Relaxed structures: Fm-3m CaS(100) on F-43m CdS(110)

3 cells of CaS(100) on 2 of CdS(110), with [011] along [1-10]; the film is strained by +3.1% and −2.8% in the plane and +0.1% along its normal. The learned potential PET-MAD placed the film on the substrate, for up to three pairs of terminations. DFT then relaxed up to 6 Å on each side of the interface, with the rest of the substrate held and the rest of the film rigid, and the same atoms of each slab alone.

The interface (21 Ca, 22 Cd and 43 S atoms), relaxed in r2SCAN+rVV10:
86
Lattice="4.1451 0 0 0 11.7241 0 0 0 53.76" pbc="T T F"
S 2.08 1.59 6.638
S 2.08 7.452 6.638
Cd 0.007 0.443 7.286
Cd 0.007 6.305 7.286
Cd 2.078 2.964 8.735
Cd 2.078 8.827 8.735
S 0.005 4.418 8.904
S 0.005 10.28 8.904
S 2.076 1.511 10.875
S 2.076 7.373 10.875
Cd 0.003 0.048 10.969
Cd 0.003 5.91 10.969
Cd 2.072 2.931 12.979
S 0 4.396 12.979
Cd 2.072 8.793 12.979
S 0 10.258 12.979
Cd 0 0 15.052
S 2.072 1.466 15.052
Cd 0 5.862 15.052
S 2.072 7.327 15.052
Cd 2.072 2.931 17.125
S 0 4.396 17.125
Cd 2.072 8.793 17.125
S 0 10.258 17.125
Cd 0 0 19.197
S 2.072 1.466 19.197
Cd 0 5.862 19.197
S 2.072 7.327 19.197
Cd 2.072 2.931 21.27
S 0 4.396 21.27
Cd 2.072 8.793 21.27
S 0 10.258 21.27
S 2.069 7.169 23.226
Cd 4.142 0.121 23.273
S 2.07 1.571 23.386
Cd 4.141 5.718 23.439
Cd 2.066 8.834 25.085
S 4.139 10.228 25.197
Cd 2.067 2.884 25.59
S 4.139 4.4 25.646
S 2.066 7.66 27.291
S 2.065 1.16 27.409
Cd 4.139 6.281 27.371
Cd 4.138 11.45 27.395
S 4.138 10.392 29.873
Ca 2.066 8.395 29.955
Ca 2.065 0.706 30.115
S 4.138 6.344 30.066
S 4.138 2.586 30.229
Ca 2.065 4.406 30.203
S 2.066 8.416 32.838
S 2.066 0.565 32.935
Ca 4.138 6.453 32.915
Ca 4.138 10.367 32.873
Ca 4.138 2.542 32.961
S 2.066 4.518 32.966
Ca 2.066 0.591 35.75
S 4.138 2.545 35.75
Ca 2.066 4.499 35.75
S 4.138 6.453 35.75
Ca 2.066 8.407 35.75
S 4.138 10.361 35.75
S 2.066 0.591 38.596
Ca 4.138 2.545 38.596
S 2.066 4.499 38.596
Ca 4.138 6.453 38.596
S 2.066 8.407 38.596
Ca 4.138 10.361 38.596
Ca 2.066 0.591 41.442
S 4.138 2.545 41.442
Ca 2.066 4.499 41.442
S 4.138 6.453 41.442
Ca 2.066 8.407 41.442
S 4.138 10.361 41.442
S 2.065 0.592 44.26
Ca 4.14 2.545 44.296
S 2.065 4.5 44.26
Ca 4.14 6.453 44.296
S 2.065 8.408 44.26
Ca 4.14 10.361 44.296
Ca 2.068 0.59 47.049
Ca 2.068 4.497 47.049
Ca 2.068 8.405 47.049
S 4.14 2.544 47.131
S 4.14 6.452 47.131
S 4.14 10.36 47.131

The strained slab of Fm-3m CaS(100) alone (21 Ca and 21 S atoms), relaxed in r2SCAN+rVV10:
42
Lattice="4.1451 0 0 0 11.7241 0 0 0 30.24" pbc="T T F"
S 4.14 2.544 6.582
S 4.14 6.452 6.582
S 4.14 10.36 6.582
Ca 2.067 0.59 6.676
Ca 2.067 4.498 6.676
Ca 2.067 8.406 6.676
S 2.067 0.591 9.45
Ca 4.139 2.545 9.428
S 2.067 4.499 9.45
Ca 4.139 6.453 9.428
S 2.067 8.407 9.45
Ca 4.139 10.361 9.428
Ca 2.067 0.591 12.274
S 4.139 2.545 12.274
Ca 2.067 4.499 12.274
S 4.139 6.453 12.274
Ca 2.067 8.407 12.274
S 4.139 10.361 12.274
S 2.067 0.591 15.12
Ca 4.139 2.545 15.12
S 2.067 4.499 15.12
Ca 4.139 6.453 15.12
S 2.067 8.407 15.12
Ca 4.139 10.361 15.12
Ca 2.067 0.591 17.966
S 4.139 2.545 17.966
Ca 2.067 4.499 17.966
S 4.139 6.453 17.966
Ca 2.067 8.407 17.966
S 4.139 10.361 17.966
S 2.066 0.592 20.784
Ca 4.141 2.545 20.82
S 2.066 4.5 20.784
Ca 4.141 6.453 20.82
S 2.066 8.408 20.784
Ca 4.141 10.361 20.82
Ca 2.069 0.59 23.573
Ca 2.069 4.497 23.573
Ca 2.069 8.405 23.573
S 4.141 2.544 23.655
S 4.141 6.452 23.655
S 4.141 10.36 23.655
